Relaxed structures: FrAgS

One point defect at a time was put into FrAgS: Fr vacancy; Fr interstitial. The perfect cell has 24 atoms. Its lattice was held, and the atoms relaxed.

FrAgS (Cmcm), relaxed in PBEsol (our DFT code):
{"group": "Cmcm", "cell": {"a": 7.141, "b": 9.104, "c": 6.326}, "sites": [["Ag", "4a", 0, 0, 0], ["Fr", "4c", 0, 0.3644, 0.75], ["S", "4c", 0, 0.1892, 0.25]]}

A neutral Fr vacancy in FrAgS (Cmcm), 24-atom cell, spin-polarized, relaxed in PBEsol (our DFT code):
{"group": "Fmm2", "cell": {"a": 12.652, "b": 14.282, "c": 18.208}, "sites": [["Ag", "8d", 0.123, 0, 0.377], ["Ag", "8d", 0.1274, 0, 0.879], ["Ag", "16e", 0.1243, 0.2462, 0.1252], ["Fr", "4a", 0, 0, 0.0645], ["Fr", "8b", 0.25, 0.25, 0.4446], ["Fr", "8c", 0, 0.2472, 0.3077], ["Fr", "8d", 0.2185, 0, 0.6747], ["S", "4a", 0, 0, 0.2817], ["S", "4a", 0, 0, 0.7876], ["S", "8b", 0.25, 0.25, 0.2185], ["S", "8c", 0, 0.2426, 0.0313], ["S", "8d", 0.247, 0, 0.4712]]}

A neutral Fr vacancy in FrAgS (Cmcm), 24-atom cell, spin-polarized, relaxed in r2SCAN (VASP):
{"group": "Fmm2", "cell": {"a": 13.061, "b": 14.482, "c": 18.03}, "sites": [["Ag", "8d", 0.1224, 0, 0.3764], ["Ag", "8d", 0.1278, 0, 0.8788], ["Ag", "16e", 0.1244, 0.2471, 0.1255], ["Fr", "4a", 0, 0, 0.0675], ["Fr", "8b", 0.25, 0.25, 0.4423], ["Fr", "8c", 0, 0.2472, 0.3099], ["Fr", "8d", 0.2163, 0, 0.6734], ["S", "4a", 0, 0, 0.2807], ["S", "4a", 0, 0, 0.7884], ["S", "8b", 0.25, 0.25, 0.219], ["S", "8c", 0, 0.2446, 0.0317], ["S", "8d", 0.2466, 0, 0.4705]]}

A neutral Fr interstitial in FrAgS (Cmcm), 24-atom cell, relaxed in PBEsol (our DFT code):
25
Lattice="-7.1412 0 -6.3262 7.1412 0 -6.3262 0 -9.104 6.3262" pbc="T T T"
Ag -0.53 -0.342 -9.75
Fr 0.221 -5.975 -7.908
S -0.318 -1.853 -7.908
Fr 4.11 -1.495 -7.908
Fr -3.647 -1.169 -7.908
Ag 3.51 -4.569 -6.301
Ag -3.45 -4.403 -6.236
Ag -7.058 -0.112 -6.212
Ag -0.53 -0.342 -6.066
Fr 0.069 -3.458 -4.927
S 3.553 -2.715 -4.854
S 0.002 -7.438 -4.642
S -3.589 -2.715 -4.635
Ag 3.692 -4.403 -3.253
Ag 0.083 -0.112 -3.278
Ag -3.631 -4.569 -3.189
Fr 1.653 -8.034 -1.582
S -3.519 -6.294 -1.582
S 4.045 -5.966 -1.582
Fr -0.39 -5.147 -1.582
S 0.212 -1.741 -1.582
Fr -3.459 -7.801 1.53
S 0.002 -7.438 1.479
Fr 3.682 -7.801 1.633
Fr 0.069 -3.458 1.764

A neutral Fr interstitial in FrAgS (Cmcm), 24-atom cell, relaxed in r2SCAN (VASP):
25
Lattice="-7.2412 0 -6.5305 7.2412 0 -6.5305 0 -9.0148 6.5305" pbc="T T T"
Ag 0.086 -0.09 -12.863
Ag -0.541 -0.381 -10.066
Fr 0.18 -5.935 -8.163
S -0.299 -1.882 -8.163
Fr 4.195 -1.45 -8.163
Fr -3.672 -1.13 -8.163
Ag 3.544 -4.542 -6.504
Ag -3.47 -4.341 -6.42
Ag -0.541 -0.381 -6.26
Fr 0.125 -3.496 -5.079
S 3.661 -2.679 -5.037
S -3.581 -2.679 -4.759
S -0.018 -7.317 -4.727
Ag 0.086 -0.09 -3.463
Ag 3.771 -4.341 -3.376
Ag -3.697 -4.542 -3.292
Fr 1.627 -7.956 -1.633
S -3.618 -6.254 -1.633
S 4.059 -5.874 -1.633
Fr -0.453 -5.045 -1.633
S 0.235 -1.609 -1.633
S -0.018 -7.317 1.462
Fr -3.539 -7.772 1.605
Fr 3.703 -7.772 1.66
Fr 0.125 -3.496 1.813
